Relaxed structures from a DFT study of Si on In's site at the In core of the 90° Shockley partial in InP (F-43m)

They can include metastable forms and reference structures, such as a clean host or a free molecule. Learned potentials proposed many of the starting structures, and made any amorphous part.

The defect in the dipole's cell (In287P288Si, charge +2, net moment 1 μB), relaxed in r2SCAN:
576
Lattice="20.4103 -20.5032 0.021 22.9027 20.5032 -0.0398 0 0 16.707" pbc="T T T"
P 11.415 -10.672 0.023
P 28.306 -7.275 -0.001
In 8.948 -6.38 0.019
In 30.702 -6.432 0.021
P 30.781 -3.868 0.007
P 37.689 -3.938 -0.001
P 8.856 -3.819 0.019
In 3.961 -2.983 0.009
In 1.105 0.425 0.007
P 36.881 2.934 -0.007
P 22.063 2.99 -0.014
In 17.398 3.918 -0.009
In 24.485 3.865 -0.016
P 24.596 6.42 -0.008
P 31.88 6.358 0.038
P 17.446 6.454 0.002
In 34.304 7.246 -0.006
In 19.842 7.291 -0.006
In 27.018 7.265 -0.001
P 12.619 9.743 -0.015
P 19.843 9.838 0.002
P 27.051 9.827 -0.006
In 15.021 10.604 0.03
In 22.241 10.697 -0.011
In 29.47 10.681 0.008
P 29.438 13.246 -0.013
P 22.185 13.252 -0.016
In 17.383 14.016 -0.005
In 24.589 14.104 -0.021
In 19.636 17.488 -0.031
P 3.532 -0.444 0.075
In 8.243 0.431 0.059
In 31.863 3.778 0.112
P 14.995 13.154 0.086
In 14.576 0.605 0.198
In 33.185 -3.089 0.288
P 33.932 -0.618 0.902
In 12.058 0.636 1.39
P 36.005 -0.632 1.743
P 11.316 3.136 1.8
P 12.758 -3.724 1.938
P 29.462 -10.728 2.05
In 12.672 -6.309 2.035
P 30.045 -0.5 2.003
In 25.387 0.444 1.989
In 40.852 0.446 2.043
P 4.45 2.981 2.041
In 6.806 3.916 2.023
In 13.757 3.968 1.992
In 9.064 7.233 2.019
P 17.633 -17.508 2.09
In 20.043 -16.649 2.097
P 19.913 -14.095 2.094
P 27.077 -14.055 2.061
In 15.029 -13.271 2.099
In 22.314 -13.237 2.093
P 15.035 -10.69 2.095
P 22.283 -10.682 2.088
In 31.857 -9.902 2.085
In 10.213 -9.77 2.117
In 17.462 -9.83 2.095
In 24.679 -9.816 2.088
P 31.844 -7.369 2.088
P 17.518 -7.262 2.098
P 24.719 -7.264 2.084
P 10.231 -7.18 2.104
In 19.944 -6.409 2.091
In 27.121 -6.427 2.082
P 27.226 -3.869 2.072
P 5.228 -3.811 2.107
P 20.099 -3.847 2.094
In 36.514 -3.145 2.102
In 22.525 -2.969 2.077
In 29.622 -3.041 2.091
In 7.648 -2.913 2.135
In 15.284 -2.942 2.054
P 15.911 -0.452 2.11
P 22.944 -0.429 2.055
In 4.787 0.429 2.131
In 18.283 0.426 2.096
P 18.5 2.982 2.08
P 25.7 2.991 2.062
In 35.545 3.718 2.08
In 28.158 3.823 2.072
In 20.898 3.858 2.082
P 35.506 6.316 2.07
P 21.004 6.412 2.083
P 28.239 6.391 2.081
P 13.84 6.486 2.085
In 30.674 7.236 2.132
In 16.254 7.275 2.088
In 23.408 7.282 2.083
P 16.241 9.812 2.112
P 23.437 9.841 2.081
P 30.704 9.819 2.096
In 18.636 10.667 2.09
In 25.849 10.699 2.082
P 18.584 13.216 2.093
P 25.814 13.262 2.072
In 20.972 14.087 2.075
In 28.229 14.128 2.078
P 20.839 16.642 2.058
In 23.226 17.51 2.051
P 22.851 20.057 2.056
In 34.225 -6.543 2.22
P 7.252 -0.359 2.25
P 33.031 2.883 2.25
P 34.165 -4.006 2.408
In 32.349 0.414 2.649
P 12.292 -0.372 3.798
In 28.826 0.427 4.037
In 37.087 0.427 3.992
In 28.261 -9.897 4.15
In 11.625 -2.859 4.07
P 26.44 -0.443 4.13
P 39.568 -0.438 4.06
P 14.864 2.979 4.078
P 36.853 2.97 4.149
P 7.877 3.09 4.14
In 17.273 3.839 4.133
In 39.294 3.838 4.131
In 10.234 3.973 4.05
P 10.263 6.497 4.117
P 24.443 16.651 4.143
In 19.641 17.527 4.134
P 21.261 -17.518 4.173
In 23.664 -16.662 4.166
P 16.276 -14.105 4.182
P 23.512 -14.111 4.175
In 18.696 -13.248 4.18
In 25.896 -13.245 4.177
P 11.419 -10.681 4.197
P 18.676 -10.688 4.179
P 25.857 -10.699 4.168
In 13.833 -9.775 4.174
In 21.088 -9.832 4.178
P 28.255 -7.353 4.162
P 21.139 -7.273 4.175
P 13.862 -7.187 4.153
In 30.661 -6.596 4.183
In 16.313 -6.374 4.181
In 23.543 -6.403 4.17
In 9.028 -6.242 4.191
P 30.641 -4.074 4.162
P 37.705 -3.902 4.204
P 16.432 -3.806 4.187
P 23.685 -3.847 4.165
P 9.062 -3.627 4.194
In 3.943 -2.99 4.185
In 18.902 -2.975 4.176
In 26.092 -2.99 4.16
P 3.568 -0.441 4.191
P 19.357 -0.44 4.224
In 1.152 0.433 4.158
In 14.692 0.407 4.155
In 21.792 0.437 4.173
P 29.35 2.946 4.184
P 22.072 2.987 4.167
In 24.497 3.855 4.156
P 17.402 6.391 4.174
P 24.611 6.417 4.165
P 31.876 6.35 4.244
In 34.308 7.233 4.165
In 12.658 7.311 4.17
In 19.803 7.253 4.167
In 27.032 7.279 4.166
P 12.644 9.84 4.173
P 19.825 9.807 4.173
P 27.078 9.849 4.165
In 15.056 10.624 4.211
In 22.223 10.679 4.168
In 29.5 10.73 4.175
P 22.176 13.236 4.162
P 29.509 13.314 4.159
In 17.397 14.048 4.188
In 24.578 14.094 4.158
In 31.847 3.771 4.333
P 15.028 13.158 4.263
In 8.347 0.57 4.4
In 32.926 -3.127 4.487
P 32.251 -0.637 5.126
In 10.85 0.622 5.623
P 30.171 -0.635 5.947
P 36.124 -0.501 6.138
In 40.826 0.434 6.148
P 11.408 3.071 6.126
P 12.73 -3.705 6.25
In 29.584 -3.13 6.236
In 25.352 0.455 6.247
P 18.436 2.981 6.237
In 20.861 3.842 6.242
In 13.79 3.889 6.18
In 28.121 3.853 6.246
P 13.837 6.432 6.235
In 9.062 7.288 6.223
In 23.398 7.266 6.25
P 25.804 13.242 6.244
In 20.976 14.096 6.248
In 28.218 14.101 6.241
P 20.838 16.655 6.226
In 23.227 17.523 6.228
P 22.861 20.074 6.197
P 17.617 -17.516 6.259
In 20.037 -16.663 6.26
P 19.907 -14.106 6.268
P 27.087 -14.064 6.273
In 22.312 -13.254 6.266
In 15.072 -13.224 6.271
P 15.052 -10.655 6.26
P 22.282 -10.696 6.264
P 29.455 -10.677 6.257
In 31.856 -9.867 6.288
In 10.214 -9.77 6.282
In 17.479 -9.817 6.266
In 24.677 -9.829 6.256
P 17.529 -7.255 6.259
P 24.71 -7.278 6.259
P 31.847 -7.332 6.297
P 10.229 -7.177 6.277
In 27.115 -6.463 6.255
In 19.954 -6.408 6.263
In 12.665 -6.301 6.255
P 20.103 -3.85 6.256
P 27.193 -3.909 6.256
P 5.206 -3.846 6.265
In 22.529 -2.979 6.257
In 36.509 -3.047 6.276
In 7.616 -2.94 6.266
In 15.237 -2.938 6.293
P 22.94 -0.439 6.264
In 4.65 0.428 6.32
In 18.122 0.435 6.287
P 4.397 2.982 6.258
P 25.677 3 6.256
In 35.641 3.843 6.28
In 6.759 3.896 6.257
P 20.989 6.4 6.255
P 28.228 6.413 6.263
P 35.557 6.404 6.256
In 16.236 7.26 6.263
In 30.66 7.264 6.308
P 16.244 9.802 6.295
P 23.43 9.825 6.254
P 30.698 9.84 6.271
In 18.64 10.654 6.263
In 25.843 10.681 6.252
P 18.596 13.203 6.265
In 34.239 -6.524 6.366
P 7.032 -0.441 6.359
P 15.641 -0.388 6.375
P 33.22 2.94 6.432
P 34.192 -3.983 6.484
In 33.843 0.464 6.82
P 10.714 -0.401 8.05
In 29.126 0.432 8.19
In 37.364 0.405 8.169
In 25.89 -13.195 8.343
P 25.876 -10.65 8.347
In 28.277 -9.817 8.344
P 13.885 -7.218 8.328
In 16.33 -6.401 8.35
P 16.473 -3.839 8.346
P 23.697 -3.842 8.346
In 18.925 -2.991 8.348
In 26.107 -2.973 8.341
In 11.295 -2.918 8.267
P 19.331 -0.45 8.341
P 39.753 -0.451 8.281
P 26.639 -0.442 8.258
In 21.748 0.442 8.329
P 36.888 2.938 8.346
P 7.943 2.989 8.325
P 22.037 2.991 8.339
P 29.386 2.973 8.31
P 14.922 3.135 8.332
In 10.284 3.92 8.258
In 17.345 3.891 8.341
In 24.467 3.863 8.338
In 39.306 3.852 8.325
P 24.59 6.418 8.345
P 10.263 6.454 8.3
In 12.66 7.269 8.321
In 19.823 7.277 8.345
In 34.305 7.25 8.347
P 12.653 9.802 8.337
P 27.052 9.828 8.347
In 22.235 10.69 8.343
P 22.184 13.248 8.338
P 29.447 13.255 8.34
In 17.397 14.031 8.348
In 24.588 14.103 8.333
P 24.459 16.661 8.316
In 19.643 17.496 8.322
P 21.228 -17.522 8.358
In 23.619 -16.655 8.361
P 16.284 -14.093 8.362
P 23.514 -14.099 8.356
In 18.704 -13.242 8.361
P 11.414 -10.666 8.377
P 18.679 -10.679 8.357
In 13.838 -9.796 8.353
In 21.094 -9.829 8.354
P 21.142 -7.267 8.353
P 28.307 -7.267 8.352
In 8.958 -6.362 8.37
In 23.551 -6.403 8.351
In 30.705 -6.427 8.374
P 30.783 -3.863 8.36
P 37.696 -3.926 8.352
P 8.87 -3.795 8.371
In 3.967 -2.983 8.363
P 3.546 -0.442 8.428
In 1.115 0.427 8.36
In 8.256 0.427 8.405
P 17.423 6.433 8.353
P 31.881 6.359 8.392
In 27.015 7.265 8.352
P 19.837 9.827 8.355
In 15.048 10.638 8.383
In 29.472 10.687 8.362
P 15.009 13.182 8.44
In 14.628 0.627 8.498
In 31.865 3.779 8.466
In 33.186 -3.084 8.641
P 33.934 -0.614 9.255
In 11.929 0.636 10.012
P 36.007 -0.627 10.095
P 12.735 -3.717 10.306
In 25.381 0.441 10.339
P 17.64 -17.505 10.447
P 19.917 -14.096 10.448
P 27.084 -14.051 10.418
In 15.03 -13.269 10.45
In 22.32 -13.243 10.445
P 15.035 -10.687 10.444
P 22.29 -10.687 10.442
P 29.454 -10.677 10.43
In 31.861 -9.888 10.436
In 17.463 -9.829 10.446
In 24.687 -9.821 10.441
P 31.847 -7.355 10.444
P 17.517 -7.259 10.449
P 24.724 -7.269 10.439
In 19.945 -6.41 10.44
In 27.127 -6.436 10.443
In 12.664 -6.31 10.393
P 27.231 -3.877 10.43
P 20.097 -3.848 10.443
In 15.255 -2.962 10.414
In 22.524 -2.972 10.428
In 29.624 -3.043 10.447
P 30.05 -0.502 10.358
P 22.934 -0.43 10.404
In 18.231 0.439 10.441
In 40.854 0.449 10.395
P 4.401 2.977 10.426
P 18.45 2.99 10.444
P 25.695 2.988 10.409
P 11.397 3.093 10.412
In 35.548 3.719 10.432
In 28.155 3.822 10.422
In 6.748 3.914 10.376
In 20.867 3.854 10.435
In 13.772 3.972 10.44
P 35.508 6.317 10.422
P 20.992 6.408 10.436
P 28.237 6.39 10.433
P 13.84 6.493 10.433
In 9.06 7.292 10.375
In 16.251 7.275 10.445
In 23.399 7.278 10.435
P 23.433 9.838 10.435
P 30.702 9.82 10.45
In 18.641 10.668 10.445
In 25.845 10.697 10.434
P 18.588 13.217 10.446
P 25.814 13.26 10.425
In 20.975 14.088 10.429
In 28.229 14.127 10.431
P 20.842 16.644 10.411
In 23.229 17.512 10.404
P 22.851 20.059 10.404
In 20.053 -16.649 10.456
In 10.21 -9.768 10.471
P 10.225 -7.176 10.461
P 5.23 -3.812 10.463
In 36.516 -3.139 10.455
In 7.651 -2.918 10.498
P 15.816 -0.442 10.48
In 4.802 0.433 10.483
In 30.672 7.237 10.485
P 16.248 9.814 10.466
In 34.228 -6.533 10.574
P 7.273 -0.371 10.605
P 33.034 2.883 10.603
P 34.167 -3.998 10.763
In 32.352 0.415 11.004
P 12.327 -0.406 12.321
In 37.086 0.427 12.346
P 39.568 -0.437 12.41
In 28.826 0.426 12.388
P 21.259 -17.517 12.545
P 16.277 -14.105 12.533
P 23.511 -14.11 12.537
In 18.696 -13.249 12.532
In 25.893 -13.242 12.52
P 11.419 -10.682 12.548
P 18.677 -10.688 12.529
P 25.857 -10.697 12.53
In 28.261 -9.897 12.538
In 13.833 -9.778 12.525
In 21.089 -9.833 12.526
P 28.256 -7.354 12.535
P 21.14 -7.274 12.524
P 13.862 -7.19 12.506
In 30.662 -6.596 12.541
In 16.312 -6.374 12.532
In 23.544 -6.404 12.522
P 30.641 -4.075 12.52
P 16.428 -3.803 12.539
P 23.686 -3.849 12.515
In 3.943 -2.988 12.541
In 18.9 -2.976 12.525
In 26.093 -2.992 12.511
In 11.614 -2.902 12.466
P 3.561 -0.44 12.533
P 26.44 -0.445 12.477
In 1.147 0.434 12.508
In 21.769 0.436 12.513
P 29.35 2.946 12.533
P 14.861 2.996 12.527
P 22.067 2.986 12.508
P 36.854 2.97 12.503
P 7.859 3.114 12.495
In 17.277 3.846 12.542
In 39.294 3.837 12.484
In 24.493 3.854 12.5
In 10.221 3.978 12.539
P 17.402 6.396 12.534
P 24.609 6.416 12.514
P 10.266 6.499 12.469
In 34.308 7.232 12.517
In 12.66 7.316 12.517
In 19.805 7.255 12.526
In 27.03 7.278 12.518
P 12.644 9.843 12.524
P 19.826 9.808 12.53
P 27.077 9.848 12.517
In 22.224 10.679 12.524
In 29.499 10.728 12.53
P 22.177 13.237 12.517
P 29.506 13.314 12.515
In 17.398 14.048 12.54
In 24.579 14.095 12.511
P 24.444 16.651 12.497
In 19.641 17.527 12.487
In 23.662 -16.66 12.556
In 9.024 -6.246 12.556
P 37.706 -3.901 12.557
P 9.053 -3.629 12.567
P 19.322 -0.435 12.562
In 14.72 0.433 12.599
P 31.876 6.35 12.596
In 15.056 10.625 12.561
P 15.029 13.159 12.616
In 8.332 0.604 12.75
In 31.847 3.77 12.685
In 32.926 -3.126 12.843
P 32.25 -0.638 13.481
In 10.787 0.631 14.068
P 30.17 -0.635 14.3
P 36.123 -0.504 14.491
In 40.821 0.431 14.502
P 22.857 20.073 14.548
P 17.609 -17.519 14.616
In 20.026 -16.662 14.621
P 19.902 -14.105 14.624
P 27.074 -14.053 14.633
In 15.071 -13.227 14.623
In 22.306 -13.248 14.62
P 15.052 -10.659 14.611
P 22.275 -10.691 14.619
P 29.464 -10.729 14.636
In 31.853 -9.881 14.642
In 10.214 -9.776 14.636
In 17.478 -9.818 14.615
In 24.67 -9.826 14.611
P 17.529 -7.257 14.607
P 24.706 -7.275 14.614
P 10.23 -7.185 14.635
In 27.11 -6.456 14.616
In 19.953 -6.408 14.611
In 12.671 -6.32 14.618
P 27.19 -3.903 14.613
P 5.209 -3.835 14.621
P 20.104 -3.85 14.602
P 12.746 -3.729 14.624
In 29.582 -3.129 14.591
In 36.506 -3.052 14.629
In 22.529 -2.977 14.605
In 7.614 -2.908 14.64
P 22.935 -0.437 14.6
In 25.348 0.457 14.59
P 4.436 2.987 14.643
P 18.479 2.976 14.605
P 25.678 3.001 14.601
In 20.89 3.845 14.597
In 35.638 3.841 14.633
In 6.798 3.917 14.626
In 13.776 3.9 14.641
In 28.121 3.853 14.595
P 13.838 6.436 14.586
P 20.999 6.403 14.609
P 28.227 6.412 14.614
P 35.555 6.402 14.608
In 9.065 7.228 14.581
In 16.243 7.262 14.625
In 23.406 7.27 14.603
P 16.239 9.802 14.649
P 23.434 9.829 14.608
P 30.698 9.837 14.624
In 18.636 10.654 14.619
In 25.847 10.685 14.606
P 18.593 13.202 14.619
P 25.807 13.247 14.597
In 20.974 14.095 14.602
In 28.22 14.109 14.596
P 20.835 16.654 14.579
In 23.224 17.522 14.582
P 31.844 -7.345 14.654
In 34.236 -6.532 14.721
In 15.251 -2.93 14.656
P 7.006 -0.401 14.711
In 4.623 0.425 14.667
In 18.133 0.431 14.663
P 11.317 3.14 14.742
In 30.66 7.262 14.66
P 34.19 -3.99 14.839
P 15.674 -0.389 14.784
P 33.217 2.938 14.784
In 33.843 0.462 15.175
P 10.585 -0.479 16.38
In 29.122 0.434 16.542
In 37.362 0.401 16.524
In 11.282 -2.953 16.621
P 39.75 -0.457 16.636
P 26.632 -0.435 16.607
Si 10.281 3.917 16.634
P 10.255 6.213 16.65
P 21.23 -17.522 16.712
In 23.618 -16.65 16.717
P 16.28 -14.094 16.716
P 23.506 -14.095 16.711
In 18.699 -13.24 16.715
In 25.877 -13.187 16.702
P 18.673 -10.678 16.71
P 25.869 -10.646 16.702
In 13.841 -9.807 16.707
In 21.086 -9.823 16.708
In 28.275 -9.826 16.697
P 21.136 -7.263 16.706
P 13.893 -7.234 16.685
In 16.335 -6.407 16.703
In 23.545 -6.398 16.704
P 16.488 -3.851 16.697
P 23.692 -3.837 16.698
In 18.934 -2.994 16.701
In 26.101 -2.964 16.693
P 19.369 -0.459 16.694
In 21.772 0.442 16.679
P 29.384 2.975 16.663
P 8.169 3.079 16.672
P 15.02 3.113 16.686
In 39.297 3.85 16.679
In 12.648 7.201 16.679
P 24.455 16.66 16.67
